Relaxed structures from a DFT study of a free-standing (011) film of 12 cation layers cut from polar orthorhombic (Pca21) ZrO2; polar axis c, with 3 H2O taken up on each face and 1 × (H⁺ taken off on the positive face and H⁺ added on the negative face) per 38 Å² cell

They can include metastable forms, forms that only their symmetry keeps from distorting, and reference structures, such as a clean host or a free molecule. Many lattices were held, and may come from another functional. Learned potentials proposed many of the starting structures, and made any amorphous part.

A film (12 H, 54 O and 24 Zr atoms), relaxed in r2SCAN+rVV10:
90
Lattice="5.2732 0 0 0 7.1749 0 0 0 39.2" pbc="T T F"
H 5.031 3.383 6.997
O 5.206 3.896 7.787
H 4.756 5.44 7.787
O 4.465 6.363 8.056
H 3.471 6.375 8.18
H 2.359 0.535 8.564
O 1.979 6.826 8.7
H 2.762 4.533 9.118
O 4.044 1.597 9.52
Zr 0.223 0.094 9.774
O 1.33 1.929 9.809
Zr 5.206 3.371 9.763
O 3.221 4.323 9.94
O 0.659 5.175 10.398
Zr 2.824 1.703 11.292
O 3.965 6.941 11.299
O 1.33 0.145 11.636
Zr 2.396 5.422 11.593
O 4.554 2.809 11.734
O 1.903 3.362 12.181
O 3.851 5.176 13.142
Zr 5.045 7.079 13.203
O 3.277 1.024 13.422
Zr 0.165 3.59 13.377
O 1.224 5.486 13.416
O 0.644 1.56 14.019
O 4.022 3.374 14.949
Zr 2.796 5.25 15.015
Zr 2.458 1.77 15.117
O 1.395 3.662 15.224
O 4.576 6.424 15.227
O 1.946 6.938 15.773
O 3.857 1.569 16.73
Zr 5.099 3.44 16.806
Zr 0.156 7.157 16.921
O 1.221 1.851 17.018
O 3.322 4.632 17.029
O 0.678 5.141 17.548
O 4.035 6.946 18.525
Zr 2.791 1.642 18.587
Zr 2.461 5.354 18.718
O 1.398 0.048 18.81
O 4.571 2.827 18.82
O 1.938 3.34 19.337
O 3.859 5.143 20.318
Zr 5.102 7.017 20.382
Zr 0.159 3.548 20.513
O 3.325 1.031 20.609
O 1.221 5.42 20.605
O 0.685 1.536 21.133
O 4.044 3.345 22.117
Zr 2.794 5.211 22.174
Zr 2.471 1.75 22.303
O 1.406 3.615 22.397
O 4.569 6.406 22.401
O 1.944 6.911 22.92
O 3.86 1.551 23.91
Zr 5.107 3.405 23.986
Zr 0.16 7.127 24.085
O 1.226 1.816 24.19
O 3.324 4.589 24.199
O 0.684 5.113 24.706
O 4.029 6.911 25.671
Zr 2.795 1.624 25.771
Zr 2.457 5.311 25.871
O 1.398 0.008 25.976
O 4.584 2.782 26.021
O 1.937 3.32 26.52
O 3.893 5.119 27.457
Zr 5.099 6.991 27.513
O 3.335 0.959 27.77
Zr 0.141 3.494 27.768
O 1.242 5.399 27.818
O 0.719 1.478 28.296
O 3.92 3.258 29.208
Zr 2.8 5.047 29.254
Zr 2.47 1.74 29.444
O 1.422 3.543 29.588
O 4.504 6.385 29.556
H 5.265 6.495 30.15
O 1.859 6.849 30.154
H 0.374 3.436 30.999
H 2.255 6.824 31.035
O 3.044 1.794 31.437
O 3.075 4.813 31.527
H 3.98 4.388 31.713
H 4.577 2.651 31.794
H 2.456 4.125 31.819
O 5.219 3.394 31.883
H 2.554 1.486 32.203

A film (12 H, 54 O and 24 Zr atoms), relaxed in r2SCAN+rVV10:
90
Lattice="5.2732 0 0 0 7.1749 0 0 0 38.9" pbc="T T F"
H 5.065 3.374 6.995
O 5.243 3.89 7.782
H 4.8 5.433 7.775
O 4.509 6.358 8.04
H 3.516 6.369 8.163
H 2.402 0.526 8.557
O 2.021 6.818 8.692
H 2.808 4.532 9.107
O 4.084 1.591 9.51
Zr 0.261 0.087 9.762
O 1.371 1.921 9.797
Zr 5.249 3.364 9.758
O 3.261 4.317 9.931
O 0.695 5.171 10.388
Zr 2.862 1.697 11.283
O 4.002 6.935 11.29
O 1.367 0.139 11.626
Zr 2.432 5.416 11.58
O 4.589 2.802 11.725
O 1.935 3.356 12.17
O 3.882 5.169 13.132
Zr 5.079 7.072 13.191
O 3.308 1.019 13.412
Zr 0.195 3.586 13.369
O 1.255 5.48 13.405
O 0.672 1.555 14.008
O 4.048 3.368 14.939
Zr 2.821 5.245 15.005
Zr 2.483 1.763 15.105
O 1.421 3.656 15.214
O 4.601 6.419 15.215
O 1.968 6.932 15.763
O 3.876 1.563 16.722
Zr 5.118 3.433 16.797
Zr 0.175 7.152 16.912
O 1.24 1.845 17.008
O 3.342 4.628 17.019
O 0.697 5.135 17.536
O 4.051 6.94 18.516
Zr 2.806 1.636 18.579
Zr 2.476 5.347 18.707
O 1.414 0.041 18.802
O 4.587 2.822 18.811
O 1.952 3.334 19.327
O 3.872 5.136 20.31
Zr 5.115 7.01 20.373
Zr 0.171 3.542 20.505
O 3.339 1.027 20.601
O 1.233 5.412 20.596
O 0.698 1.53 21.124
O 4.056 3.338 22.111
Zr 2.806 5.204 22.166
Zr 2.482 1.743 22.296
O 1.418 3.609 22.39
O 4.581 6.4 22.391
O 1.955 6.905 22.91
O 3.87 1.544 23.905
Zr 5.118 3.398 23.979
Zr 0.17 7.122 24.073
O 1.237 1.808 24.182
O 3.34 4.588 24.192
O 0.702 5.107 24.695
O 4.042 6.903 25.665
Zr 2.807 1.613 25.772
Zr 2.464 5.303 25.865
O 1.405 0.003 25.964
O 4.597 2.775 26.011
O 1.961 3.313 26.503
O 3.918 5.131 27.474
Zr 5.118 6.986 27.495
O 3.332 0.928 27.781
Zr 0.158 3.477 27.758
O 1.239 5.383 27.787
O 0.714 1.465 28.277
O 3.936 3.212 29.155
Zr 2.83 5.018 29.232
Zr 2.454 1.714 29.461
O 1.463 3.565 29.549
O 4.613 6.356 29.651
H 1.036 6.638 30.123
O 2.007 6.78 30.096
H 4.353 7.069 30.262
H 0.877 2.826 31.132
O 3.644 1.53 31.221
H 5.253 1.618 31.37
O 0.94 1.891 31.396
H 3.542 3.492 31.514
O 3.346 4.457 31.499
H 4.178 4.893 31.716
H 3.133 1.082 31.905

A film (12 H, 54 O and 24 Zr atoms), relaxed in r2SCAN+rVV10:
90
Lattice="5.2732 0 0 0 7.1749 0 0 0 38.7" pbc="T T F"
H 0.308 3.423 7.017
H 4.49 5.654 7.553
O 0.296 4.048 7.747
H 1.307 5.649 7.652
O 1.545 6.587 7.832
H 2.558 6.626 7.854
O 4.106 6.386 8.069
H 3.494 5.049 9.035
O 4.118 1.705 9.336
Zr 0.141 0.104 9.447
O 1.41 1.785 9.436
Zr 0.141 3.371 9.707
O 3.397 4.404 9.774
O 0.728 5.295 10.125
Zr 2.834 1.687 10.986
O 3.953 6.961 11.027
Zr 2.406 5.446 11.34
O 1.328 0.176 11.383
O 4.5 2.796 11.588
O 1.746 3.376 11.674
O 3.864 5.172 12.905
Zr 5.065 7.093 12.934
O 3.284 1.003 13.196
Zr 0.163 3.597 13.164
O 1.244 5.471 13.174
O 0.668 1.564 13.775
O 4.034 3.37 14.72
Zr 2.816 5.257 14.778
Zr 2.476 1.748 14.884
O 1.424 3.653 14.976
O 4.599 6.428 14.984
O 1.961 6.931 15.549
O 3.869 1.565 16.501
Zr 5.113 3.434 16.576
Zr 0.164 7.15 16.686
O 1.23 1.846 16.785
O 3.339 4.636 16.794
O 0.692 5.134 17.31
O 4.046 6.943 18.294
Zr 2.799 1.638 18.355
Zr 2.472 5.35 18.483
O 1.409 0.042 18.578
O 4.579 2.829 18.585
O 1.946 3.337 19.102
O 3.866 5.141 20.087
Zr 5.11 7.014 20.149
Zr 0.166 3.546 20.281
O 3.334 1.032 20.376
O 1.227 5.415 20.372
O 0.693 1.535 20.899
O 4.051 3.343 21.886
Zr 2.8 5.208 21.942
Zr 2.478 1.748 22.07
O 1.413 3.613 22.165
O 4.575 6.405 22.166
O 1.949 6.91 22.684
O 3.865 1.549 23.68
Zr 5.113 3.404 23.754
Zr 0.165 7.128 23.848
O 1.231 1.814 23.957
O 3.334 4.594 23.968
O 0.696 5.113 24.469
O 4.036 6.91 25.44
Zr 2.801 1.62 25.546
Zr 2.459 5.31 25.64
O 1.4 0.009 25.738
O 4.59 2.783 25.785
O 1.955 3.32 26.277
O 3.91 5.138 27.251
Zr 5.111 6.993 27.27
Zr 0.15 3.485 27.533
O 3.326 0.936 27.555
O 1.232 5.39 27.562
O 0.707 1.473 28.05
O 3.93 3.22 28.932
Zr 2.823 5.025 29.009
Zr 2.446 1.722 29.234
O 1.456 3.572 29.323
O 4.605 6.365 29.427
H 1.028 6.647 29.897
O 1.999 6.789 29.868
H 4.344 7.076 30.039
H 0.857 2.832 30.894
O 3.623 1.545 31.002
H 5.233 1.626 31.142
O 0.92 1.898 31.163
H 3.52 3.497 31.295
O 3.326 4.463 31.278
H 4.155 4.898 31.509
H 3.11 1.096 31.683
